Relaxed point defects in NaMgVO4 (Pnma)

Each is one defect in a periodic cell, named by the atoms that it adds and removes. Nearby atoms may have rearranged, and its site needn't be the most stable one. Unless it was free, the lattice is the bulk crystal's, which may come from another functional.

One V vacancy (Mg16Na16O64V15, net moment 1 μB), relaxed in r2SCAN+U:
111
Lattice="9.3746 -6.7262 0 -18.7491 0 0 -9.3746 13.4525 -10.4626" pbc="T T T"
Na -24.82 11.785 -10.458
Na -15.446 11.758 -10.458
Mg -9.34 6.713 -10.37
Mg -18.771 6.779 -10.372
Mg -18.771 10.037 -10.372
Mg -9.34 10.104 -10.37
Na -12.571 8.408 -10.348
Na -3.325 8.408 -10.283
V -21.703 11.764 -10.319
V -12.329 11.779 -10.319
O -19.976 11.749 -10.034
O -10.602 11.794 -10.034
O -12.974 6.387 -9.574
O -12.974 10.43 -9.574
O -3.649 6.344 -9.495
O -22.398 10.473 -9.495
O -19.89 8.408 -9.302
O -10.343 8.408 -9.323
O -15.067 8.408 -9.129
O -5.783 8.408 -8.994
O -8.236 6.306 -8.711
O -17.644 6.458 -8.711
O -17.644 10.359 -8.711
O -8.236 10.511 -8.711
O -5.906 4.919 -8.083
O -15.28 5.171 -8.083
Mg -14.041 6.852 -7.967
Mg -14.041 9.965 -7.967
V -7.649 4.957 -7.881
V -17.024 5.133 -7.881
Na -7.915 8.408 -7.905
Mg -14.029 3.457 -7.752
Mg -4.654 6.633 -7.752
Na -10.708 5.046 -7.696
Na -1.334 5.045 -7.696
V -20.438 8.408 -7.654
O -12.666 8.408 -7.663
V -10.942 8.408 -7.695
Na -16.919 8.408 -7.626
O -22.182 8.408 -7.503
O -0.991 3.024 -6.86
O -10.366 7.067 -6.86
O -10.503 3.017 -6.794
O -19.878 7.073 -6.794
O -12.906 5.036 -6.736
O -3.531 5.055 -6.736
O -5.648 2.426 -6.484
O -15.023 7.664 -6.484
O -15.188 3.03 -6.179
O -8.236 4.897 -6.244
O -17.611 5.194 -6.244
O -5.813 7.061 -6.179
O 1.24 1.682 -5.48
V -15.76 1.682 -5.36
O -8.264 1.682 -5.356
Na -3.77 1.682 -5.296
Mg -9.441 3.479 -5.16
Na -6.217 4.133 -5.154
Na -15.592 5.958 -5.154
Mg -18.815 6.612 -5.16
Mg -0.048 0.068 -5.119
Na -12.628 1.682 -5.142
Mg -0.048 3.296 -5.119
V -3.062 5.016 -5.08
V -12.437 5.075 -5.08
O -20.07 4.948 -4.829
O -10.696 5.142 -4.829
O -7.166 1.682 -4.594
O -12.968 -0.341 -4.273
O -3.829 -0.343 -4.308
O -12.968 3.705 -4.273
O -3.829 3.707 -4.308
O -1.146 1.682 -4.062
O -10.527 1.682 -4.014
O -15.155 1.682 -3.719
O -8.4 -0.408 -3.454
O -8.4 3.772 -3.454
O 1.007 -0.329 -3.448
O -17.742 3.693 -3.448
O -5.96 -1.67 -2.929
O 3.414 -1.691 -2.929
V -7.697 -1.713 -2.653
V 1.678 -1.649 -2.653
Mg -14.155 0.069 -2.712
Na -17.349 1.682 -2.681
Mg -14.155 3.296 -2.712
Na -8.267 1.682 -2.587
Na -10.646 -1.659 -2.488
Na -1.271 -1.703 -2.488
Mg 4.867 -3.141 -2.423
Mg -4.508 -0.221 -2.423
V -11.123 1.682 -2.394
V -1.777 1.682 -2.447
O -3.543 1.682 -2.322
O -12.86 1.682 -2.241
O -10.58 -3.719 -1.579
O -1.206 0.357 -1.579
O -1.12 -3.724 -1.547
O -12.847 -1.687 -1.516
O -3.473 -1.674 -1.516
O -10.495 0.362 -1.547
O -5.869 -3.691 -1.057
O -15.244 0.33 -1.057
O 3.611 -3.698 -0.985
O -8.254 -1.689 -1.011
O 1.12 -1.672 -1.011
O -5.764 0.336 -0.985
O -8.17 -5.044 -0.338
O 1.278 -5.044 -0.287
V -6.416 -5.044 -0.219
V 3.019 -5.044 -0.148
